Relaxed structures from a DFT study of these cases:
- the reaction Sn* + pyridine(g) → Sn(py)* (py = pyridine) at a top Sn atom (originally bonded to 6 F) on SnF4(001)
- the reaction Sn(py)* + 4 F* → Sn vacancy + SnF4(py)(g) (py = pyridine) at a top Sn atom (originally bonded to 6 F) on SnF4(001)
- the reaction Sn* + 4 F* → Sn vacancy + SnF4(g) at a top Sn atom (originally bonded to 6 F) on SnF4(001)
- the reaction Sn* + 4 F* + pyridine(g) → Sn vacancy + SnF4(py)(g) (py = pyridine) at a top Sn atom (originally bonded to 6 F) on SnF4(001)
- the etch reaction SnF4(s) + pyridine(g) → SnF4(py)(g) (py = pyridine) of bulk SnF4 (I4/mmm)
- a top Sn atom (originally bonded to 6 F) carrying 1 py (py = pyridine) on SnF4(001)

They can include metastable forms and reference structures, such as a clean host or a free molecule. Learned potentials proposed many of the starting structures, and made any amorphous part.

A slab (C5F120H5NSn30), relaxed in r2SCAN+rVV10 with the first 40 atoms held:
161
Lattice="12.8433 0 0 0.0001 12.8432 0 0 0 30" pbc="T T F"
F 6.421 -0.001 6
F 2.568 1.284 6
F 11.558 2.568 6
F 7.705 3.852 6
F 3.853 5.136 6
F 0 6.421 6
F 8.99 7.705 6
F 5.137 8.99 6
F 1.284 10.274 6
F 10.274 11.558 6
Sn 6.421 -0.001 7.871
F 4.495 0.642 7.851
F 10.916 0.641 7.852
Sn 2.568 1.284 7.872
F 0.641 1.926 7.852
F 7.064 1.926 7.851
Sn 11.558 2.568 7.872
F 3.21 3.21 7.852
F 9.632 3.211 7.852
Sn 7.705 3.852 7.872
F 5.779 4.495 7.852
F 12.201 4.494 7.852
Sn 3.852 5.137 7.872
F 1.926 5.779 7.852
F 8.348 5.779 7.852
Sn -0.001 6.421 7.871
F 4.495 7.063 7.851
F 10.916 7.063 7.852
Sn 8.99 7.705 7.872
F 0.642 8.347 7.852
F 7.063 8.348 7.852
Sn 5.137 8.989 7.872
F 3.21 9.632 7.852
F 9.633 9.632 7.852
Sn 1.284 10.274 7.872
F 5.779 10.916 7.852
F 12.201 10.916 7.852
Sn 10.274 11.558 7.872
F 1.927 12.2 7.852
F 8.348 12.2 7.852
F 0.008 0.001 9.829
F 6.418 0 9.761
F 2.569 1.285 9.761
F 8.992 1.282 9.809
F 5.135 2.562 9.797
F 11.565 2.567 9.762
F 1.285 3.85 9.828
F 7.708 3.848 9.761
F 3.852 5.133 9.761
F 10.278 5.137 9.824
F 0 6.42 9.761
F 6.426 6.431 9.809
F 2.56 7.694 9.82
F 8.992 7.707 9.761
F 5.135 8.994 9.761
F 11.565 8.988 9.823
F 1.282 10.278 9.761
F 7.707 10.275 9.797
F 3.848 11.567 9.801
F 10.27 11.559 9.762
Sn 0 -0.001 11.719
F 4.481 0.646 11.703
F 10.92 0.647 11.695
Sn 8.995 1.283 11.698
F 0.68 1.915 11.74
F 7.064 1.911 11.701
Sn 5.141 2.568 11.686
F 3.21 3.196 11.721
F 9.649 3.206 11.709
Sn 1.287 3.853 11.717
F 5.787 4.498 11.669
F 12.202 4.49 11.715
Sn 10.278 5.136 11.714
F 1.931 5.78 11.719
F 8.35 5.773 11.706
Sn 6.423 6.419 11.7
F 4.495 7.06 11.708
F 10.923 7.061 11.715
Sn 2.569 7.705 11.71
F 7.057 8.347 11.698
F 0.641 8.352 11.728
Sn 11.558 8.99 11.713
F 3.192 9.632 11.672
F 9.631 9.631 11.694
Sn 7.705 10.272 11.686
F 5.784 10.929 11.695
F 12.196 10.917 11.714
Sn 3.851 11.556 11.69
F 1.932 12.219 11.73
F 8.316 12.21 11.714
F 12.817 0.009 13.606
F 9.012 1.274 13.585
F 5.187 2.657 13.566
F 1.29 3.862 13.603
F 10.288 5.139 13.604
F 6.427 6.404 13.59
F 2.57 7.729 13.6
F 11.526 8.991 13.602
F 7.706 10.258 13.572
F 3.838 11.46 13.571
F 11.624 2.555 13.706
F 7.771 3.821 13.665
F 3.86 5.148 13.695
F 0.015 6.422 13.694
F 8.972 7.674 13.659
F 5.112 8.983 13.65
F 1.222 10.335 13.717
F 10.229 11.575 13.652
F 6.179 0.085 13.756
F 2.827 1.193 13.872
Sn 8.961 7.685 15.545
Sn 5.091 9.019 15.536
Sn 10.121 11.603 15.536
Sn 6.135 0.081 15.641
F 10.9 0.64 15.62
F 7.359 1.8 15.645
Sn 11.706 2.529 15.592
F 9.751 3.25 15.635
Sn 7.781 3.777 15.552
F 5.833 4.446 15.566
F 12.285 4.49 15.635
Sn 3.883 5.104 15.582
F 8.367 5.736 15.633
Sn 0.022 6.444 15.581
F 4.493 7.073 15.624
F 10.904 7.061 15.599
F 7.009 8.27 15.591
F 0.603 8.393 15.588
F 9.533 9.644 15.574
F 3.161 9.676 15.603
Sn 1.198 10.354 15.604
F 6.025 10.829 15.598
F 8.186 12.22 15.554
F 0.781 1.899 15.66
F 2.976 3.308 15.672
F 1.979 5.878 15.66
F 12.053 10.895 15.666
F 1.637 12.313 15.721
Sn 2.816 1.212 15.761
F 4.899 1.732 15.928
F 4.136 12.392 15.937
F 7.686 3.768 17.44
F 8.952 7.744 17.426
F 5.131 9.089 17.422
F 10.015 11.598 17.422
F 11.64 2.52 17.47
F 3.999 5.112 17.459
F 12.823 6.467 17.457
F 1.231 10.252 17.479
F 2.707 1.296 17.636
H 7.138 10.855 17.624
N 6.504 12.83 17.728
H 5.912 1.962 17.981
C 7.005 11.705 18.276
C 6.311 1.09 18.478
C 7.33 11.655 19.614
C 6.626 1.093 19.82
H 7.735 10.737 20.018
H 6.47 1.998 20.39
C 7.144 12.785 20.397
H 7.403 12.77 21.448

A slab (C5F120H5NSn30), relaxed in r2SCAN+rVV10 with the first 40 atoms held:
161
Lattice="12.8433 0 0 0.0001 12.8432 0 0 0 30" pbc="T T F"
F 6.421 -0.001 6
F 2.568 1.284 6
F 11.558 2.568 6
F 7.705 3.852 6
F 3.853 5.136 6
F 0 6.421 6
F 8.99 7.705 6
F 5.137 8.99 6
F 1.284 10.274 6
F 10.274 11.558 6
Sn 6.421 -0.001 7.871
F 4.495 0.642 7.851
F 10.916 0.641 7.852
Sn 2.568 1.284 7.872
F 0.641 1.926 7.852
F 7.064 1.926 7.851
Sn 11.558 2.568 7.872
F 3.21 3.21 7.852
F 9.632 3.211 7.852
Sn 7.705 3.852 7.872
F 5.779 4.495 7.852
F 12.201 4.494 7.852
Sn 3.852 5.137 7.872
F 1.926 5.779 7.852
F 8.348 5.779 7.852
Sn -0.001 6.421 7.871
F 4.495 7.063 7.851
F 10.916 7.063 7.852
Sn 8.99 7.705 7.872
F 0.642 8.347 7.852
F 7.063 8.348 7.852
Sn 5.137 8.989 7.872
F 3.21 9.632 7.852
F 9.633 9.632 7.852
Sn 1.284 10.274 7.872
F 5.779 10.916 7.852
F 12.201 10.916 7.852
Sn 10.274 11.558 7.872
F 1.927 12.2 7.852
F 8.348 12.2 7.852
F 0.007 0.001 9.83
F 6.418 0 9.761
F 2.569 1.285 9.761
F 8.992 1.283 9.809
F 5.135 2.562 9.795
F 11.565 2.567 9.762
F 7.708 3.848 9.761
F 1.284 3.85 9.828
F 3.852 5.133 9.761
F 10.277 5.137 9.824
F -0.001 6.42 9.761
F 6.426 6.431 9.809
F 2.559 7.694 9.82
F 8.992 7.707 9.761
F 5.135 8.994 9.761
F 11.565 8.988 9.823
F 1.281 10.278 9.761
F 7.707 10.276 9.798
F 3.847 11.567 9.8
F 10.27 11.559 9.762
Sn 0 0 11.72
F 4.481 0.647 11.701
F 10.92 0.647 11.696
Sn 8.994 1.284 11.699
F 0.679 1.915 11.74
F 7.064 1.911 11.7
Sn 5.14 2.569 11.684
F 3.209 3.197 11.719
F 9.649 3.206 11.71
Sn 1.287 3.853 11.717
F 5.786 4.499 11.669
F 12.202 4.49 11.716
Sn 10.277 5.137 11.715
F 1.929 5.781 11.718
F 8.35 5.773 11.708
Sn 6.422 6.42 11.7
F 4.494 7.06 11.708
F 10.922 7.062 11.715
Sn 2.568 7.706 11.711
F 7.057 8.348 11.699
F 0.64 8.353 11.729
Sn 11.558 8.991 11.714
F 3.192 9.632 11.673
F 9.63 9.631 11.694
Sn 7.705 10.273 11.687
F 5.783 10.929 11.696
F 12.196 10.917 11.715
Sn 3.851 11.557 11.689
F 1.931 12.218 11.73
F 8.316 12.21 11.714
F 12.817 0.009 13.607
F 9.01 1.274 13.586
F 5.184 2.657 13.563
F 1.29 3.863 13.603
F 10.287 5.14 13.605
F 6.426 6.404 13.59
F 2.569 7.73 13.6
F 11.526 8.992 13.603
F 7.706 10.259 13.573
F 3.838 11.461 13.57
F 11.624 2.555 13.709
F 7.769 3.817 13.667
F 3.858 5.152 13.695
F 0.014 6.423 13.695
F 8.971 7.677 13.66
F 5.11 8.98 13.653
F 1.221 10.336 13.718
F 10.227 11.575 13.654
F 6.182 0.087 13.754
F 2.821 1.192 13.869
Sn 8.96 7.683 15.546
Sn 5.089 9.019 15.539
Sn 10.121 11.603 15.538
Sn 6.134 0.08 15.639
F 10.899 0.64 15.621
Sn 11.704 2.529 15.594
F 9.749 3.249 15.636
Sn 7.778 3.775 15.554
F 5.83 4.447 15.563
F 12.284 4.49 15.636
Sn 3.881 5.105 15.582
F 8.365 5.735 15.629
Sn 0.02 6.445 15.582
F 4.492 7.073 15.631
F 10.902 7.062 15.6
F 7.008 8.271 15.593
F 0.601 8.394 15.59
F 9.53 9.643 15.578
F 3.159 9.675 15.603
Sn 1.198 10.355 15.606
F 6.023 10.829 15.592
F 8.184 12.219 15.557
F 7.358 1.798 15.652
F 0.779 1.899 15.663
F 2.974 3.308 15.669
F 1.978 5.88 15.662
F 12.052 10.894 15.669
F 1.636 12.313 15.724
Sn 2.814 1.213 15.758
F 4.898 1.732 15.921
F 4.134 12.393 15.934
F 7.682 3.773 17.441
F 8.95 7.739 17.427
F 5.13 9.097 17.425
F 10.014 11.596 17.425
F 11.637 2.52 17.472
F 3.995 5.108 17.46
F 12.822 6.467 17.458
F 1.233 10.253 17.481
F 2.714 1.298 17.635
H 7.188 10.865 17.602
N 6.485 12.815 17.728
H 5.827 1.923 18.003
C 7.001 11.693 18.268
C 6.233 1.051 18.496
C 7.277 11.619 19.616
C 6.495 1.029 19.849
H 7.694 10.704 20.012
H 6.287 1.913 20.434
C 7.023 12.721 20.418
H 7.238 12.685 21.479

A slab (C5F120H5NSn30), relaxed in r2SCAN+rVV10 with the first 40 atoms held:
161
Lattice="12.8433 0 0 0.0001 12.8432 0 0 0 30" pbc="T T F"
F 6.421 -0.001 6
F 2.568 1.284 6
F 11.558 2.568 6
F 7.705 3.852 6
F 3.853 5.136 6
F 0 6.421 6
F 8.99 7.705 6
F 5.137 8.99 6
F 1.284 10.274 6
F 10.274 11.558 6
Sn 6.421 -0.001 7.871
F 4.495 0.642 7.851
F 10.916 0.641 7.852
Sn 2.568 1.284 7.872
F 0.641 1.926 7.852
F 7.064 1.926 7.851
Sn 11.558 2.568 7.872
F 3.21 3.21 7.852
F 9.632 3.211 7.852
Sn 7.705 3.852 7.872
F 5.779 4.495 7.852
F 12.201 4.494 7.852
Sn 3.852 5.137 7.872
F 1.926 5.779 7.852
F 8.348 5.779 7.852
Sn -0.001 6.421 7.871
F 4.495 7.063 7.851
F 10.916 7.063 7.852
Sn 8.99 7.705 7.872
F 0.642 8.347 7.852
F 7.063 8.348 7.852
Sn 5.137 8.989 7.872
F 3.21 9.632 7.852
F 9.633 9.632 7.852
Sn 1.284 10.274 7.872
F 5.779 10.916 7.852
F 12.201 10.916 7.852
Sn 10.274 11.558 7.872
F 1.927 12.2 7.852
F 8.348 12.2 7.852
F 0.007 0.001 9.829
F 6.418 0 9.761
F 2.569 1.285 9.761
F 8.991 1.283 9.809
F 5.135 2.562 9.798
F 11.564 2.567 9.762
F 7.708 3.848 9.761
F 1.284 3.85 9.828
F 3.852 5.133 9.761
F 10.277 5.137 9.825
F -0.001 6.42 9.761
F 6.426 6.431 9.81
F 2.559 7.694 9.819
F 8.991 7.707 9.761
F 5.135 8.994 9.761
F 11.565 8.988 9.822
F 1.282 10.278 9.761
F 7.706 10.276 9.796
F 3.847 11.567 9.8
F 10.27 11.559 9.762
Sn -0.001 0 11.719
F 4.48 0.647 11.702
F 10.919 0.647 11.695
Sn 8.994 1.284 11.699
F 0.678 1.915 11.74
F 7.064 1.912 11.702
Sn 5.14 2.569 11.687
F 3.209 3.197 11.72
F 9.648 3.207 11.71
Sn 1.286 3.854 11.718
F 5.787 4.499 11.671
F 12.201 4.49 11.716
Sn 10.277 5.137 11.716
F 1.929 5.781 11.718
F 8.349 5.773 11.708
Sn 6.422 6.42 11.701
F 4.493 7.06 11.707
F 10.921 7.062 11.715
Sn 2.568 7.706 11.71
F 7.057 8.348 11.698
F 0.64 8.353 11.727
Sn 11.557 8.991 11.713
F 3.192 9.632 11.671
F 9.63 9.631 11.693
Sn 7.705 10.273 11.686
F 5.783 10.93 11.696
F 12.196 10.917 11.714
Sn 3.851 11.557 11.689
F 1.931 12.22 11.729
F 8.316 12.21 11.714
F 12.816 0.009 13.606
F 9.011 1.274 13.585
F 5.183 2.658 13.567
F 1.29 3.864 13.604
F 10.286 5.14 13.605
F 6.426 6.404 13.59
F 2.568 7.73 13.599
F 5.11 8.98 13.65
F 11.525 8.992 13.602
F 7.706 10.259 13.571
F 3.837 11.46 13.57
F 10.23 11.575 13.65
F 11.62 2.556 13.708
F 7.769 3.819 13.673
F 3.86 5.15 13.694
F 0.01 6.424 13.693
F 8.97 7.673 13.66
F 1.221 10.335 13.716
F 6.178 0.091 13.754
F 2.826 1.194 13.87
Sn 8.959 7.684 15.546
Sn 5.089 9.019 15.535
Sn 10.121 11.603 15.533
F 8.185 12.218 15.549
Sn 6.135 0.08 15.64
F 10.898 0.64 15.621
Sn 11.704 2.53 15.594
F 9.748 3.249 15.641
Sn 7.777 3.775 15.559
F 5.829 4.447 15.569
F 12.282 4.491 15.633
Sn 3.88 5.106 15.581
F 8.363 5.736 15.637
Sn 0.019 6.445 15.58
F 4.492 7.074 15.626
F 10.901 7.061 15.601
F 7.008 8.273 15.592
F 0.599 8.395 15.589
F 9.532 9.643 15.573
F 3.159 9.675 15.601
Sn 1.197 10.355 15.603
F 6.021 10.83 15.586
F 7.36 1.797 15.653
F 0.779 1.9 15.658
F 2.977 3.308 15.672
F 1.976 5.88 15.655
F 12.053 10.895 15.667
F 1.635 12.314 15.72
Sn 2.815 1.213 15.759
F 4.901 1.731 15.934
F 4.134 12.394 15.934
F 7.677 3.767 17.446
F 8.95 7.746 17.427
F 5.131 9.098 17.422
F 10.012 11.596 17.42
F 11.643 2.52 17.471
F 3.987 5.122 17.458
F 12.822 6.468 17.456
F 1.233 10.254 17.479
F 2.704 1.297 17.635
H 7.187 10.845 17.582
N 6.502 12.799 17.725
H 5.863 1.911 18.016
C 7.017 11.672 18.253
C 6.269 1.034 18.5
C 7.309 11.589 19.598
C 6.552 1.005 19.849
H 7.724 10.669 19.984
H 6.364 1.89 20.441
C 7.077 12.691 20.407
H 7.308 12.65 21.464

A slab (C5F120H5NSn30), relaxed in r2SCAN+rVV10 with the first 40 atoms held:
161
Lattice="12.8433 0 0 0.0001 12.8432 0 0 0 30" pbc="T T F"
F 6.421 -0.001 6
F 2.568 1.284 6
F 11.558 2.568 6
F 7.705 3.852 6
F 3.853 5.136 6
F 0 6.421 6
F 8.99 7.705 6
F 5.137 8.99 6
F 1.284 10.274 6
F 10.274 11.558 6
Sn 6.421 -0.001 7.871
F 4.495 0.642 7.851
F 10.916 0.641 7.852
Sn 2.568 1.284 7.872
F 0.641 1.926 7.852
F 7.064 1.926 7.851
Sn 11.558 2.568 7.872
F 3.21 3.21 7.852
F 9.632 3.211 7.852
Sn 7.705 3.852 7.872
F 5.779 4.495 7.852
F 12.201 4.494 7.852
Sn 3.852 5.137 7.872
F 1.926 5.779 7.852
F 8.348 5.779 7.852
Sn -0.001 6.421 7.871
F 4.495 7.063 7.851
F 10.916 7.063 7.852
Sn 8.99 7.705 7.872
F 0.642 8.347 7.852
F 7.063 8.348 7.852
Sn 5.137 8.989 7.872
F 3.21 9.632 7.852
F 9.633 9.632 7.852
Sn 1.284 10.274 7.872
F 5.779 10.916 7.852
F 12.201 10.916 7.852
Sn 10.274 11.558 7.872
F 1.927 12.2 7.852
F 8.348 12.2 7.852
F 6.424 0 9.761
F 2.572 1.283 9.762
F 8.995 1.275 9.801
F 5.136 2.567 9.797
F 11.561 2.565 9.761
F 7.707 3.848 9.761
F 1.277 3.854 9.823
F 3.851 5.136 9.761
F 10.284 5.149 9.82
F 0 6.422 9.761
F 6.417 6.412 9.81
F 2.566 7.705 9.825
F 8.991 7.71 9.761
F 5.134 8.994 9.761
F 11.558 8.992 9.828
F 1.278 10.276 9.762
F 7.708 10.281 9.798
F 3.852 11.56 9.809
F 10.273 11.557 9.761
F 12.835 12.841 9.829
Sn 0 -0.001 11.719
F 4.527 0.632 11.715
F 10.912 0.624 11.73
Sn 8.992 1.286 11.69
F 0.646 1.926 11.714
F 7.059 1.914 11.697
Sn 5.138 2.57 11.687
F 3.212 3.212 11.693
F 9.651 3.21 11.672
Sn 1.285 3.852 11.713
F 5.785 4.495 11.699
F 12.203 4.49 11.729
Sn 10.275 5.137 11.711
F 1.921 5.781 11.715
F 8.349 5.783 11.708
Sn 6.421 6.423 11.701
F 4.493 7.07 11.708
F 10.913 7.062 11.719
Sn 2.566 7.706 11.715
F 7.057 8.344 11.671
F 0.641 8.352 11.715
Sn 11.556 8.989 11.718
F 3.194 9.637 11.71
F 9.633 9.646 11.721
Sn 7.703 10.273 11.687
F 5.779 10.931 11.702
F 12.164 10.928 11.74
Sn 3.849 11.559 11.699
F 1.923 12.196 11.695
F 8.362 12.196 11.703
F 9.005 1.383 13.571
F 5.136 2.584 13.572
F 1.317 3.851 13.603
F 10.274 5.113 13.601
F 6.416 6.438 13.591
F 2.555 7.703 13.605
F 11.553 8.98 13.604
F 7.659 10.185 13.567
F 3.832 11.569 13.586
F 0.026 12.834 13.606
F 2.614 1.269 13.651
F 11.622 2.508 13.717
F 7.733 3.864 13.652
F 3.871 5.168 13.66
F 12.83 6.42 13.695
F 8.983 7.69 13.697
F 5.074 9.025 13.669
F 1.22 10.287 13.707
F 6.663 12.753 13.755
F 10.017 11.65 13.869
Sn 2.721 1.24 15.535
Sn 7.754 3.824 15.538
Sn 3.883 5.159 15.546
F 4.657 0.625 15.551
F 6.822 2.013 15.589
Sn 11.645 2.489 15.604
F 3.311 3.2 15.578
F 9.684 3.168 15.603
F 12.242 4.45 15.59
F 5.834 4.571 15.593
F 1.94 5.781 15.602
F 8.351 5.769 15.632
Sn 12.822 6.399 15.582
F 4.477 7.108 15.632
Sn 8.961 7.738 15.584
F 0.559 8.353 15.635
F 7.012 8.396 15.567
Sn 5.064 9.068 15.556
F 3.094 9.594 15.636
Sn 1.139 10.314 15.592
F 1.944 12.203 15.619
Sn 6.709 12.763 15.641
F 11.207 0.53 15.72
F 0.791 1.949 15.667
F 10.865 6.965 15.661
F 9.866 9.536 15.669
F 12.064 10.944 15.658
F 5.484 11.045 15.653
Sn 10.029 11.631 15.758
F 8.709 0.45 15.936
F 7.944 11.112 15.93
F 2.83 1.245 17.421
F 7.71 3.745 17.424
F 3.894 5.103 17.427
F 5.16 9.073 17.443
F 11.611 2.59 17.48
F 0.02 6.377 17.458
F 8.85 7.733 17.461
F 1.206 10.324 17.47
H 5.643 1.988 17.586
F 10.142 11.545 17.634
N 6.339 0.037 17.727
H 6.987 10.927 18.016
C 5.815 1.16 18.256
C 6.574 11.8 18.5
C 5.512 1.236 19.598
C 6.285 11.824 19.848
H 5.087 2.151 19.985
C 5.747 0.133 20.406
H 6.478 10.94 20.438
H 5.509 0.17 21.462

A molecule (C5F4H5NSn), relaxed in r2SCAN+rVV10:
16
C5F4H5NSn
Sn -1.063 -1.065 -2.05
F 0.282 -0.101 -3.021
F -1.861 -1.851 -3.589
F -0.498 -2.677 -1.192
F -2.683 -0.278 -1.39
N -0.145 -0.051 -0.27
C -0.871 0.135 0.842
C -0.31 0.653 1.994
C 1.038 0.986 1.996
C 1.782 0.789 0.841
C 1.158 0.267 -0.277
H -1.916 -0.131 0.773
H -0.926 0.792 2.871
H 1.501 1.394 2.885
H 2.833 1.036 0.798
H 1.68 0.102 -1.21

A molecule (C5F4H5NSn), relaxed in r2SCAN+rVV10:
16
C5F4H5NSn
Sn 2.248 -1.01 0.539
F 3.827 0.051 0.439
F 2.276 -2.846 1.037
F 1.857 -0.414 2.335
F 2.293 -1.408 -1.352
N 0.269 -0.115 0.063
C -0.469 0.448 1.037
C -1.705 1.006 0.773
C -2.194 0.984 -0.525
C -1.427 0.401 -1.523
C -0.198 -0.141 -1.199
H -0.027 0.43 2.023
H -2.27 1.449 1.582
H -3.161 1.414 -0.755
H -1.769 0.361 -2.548
H 0.451 -0.611 -1.924
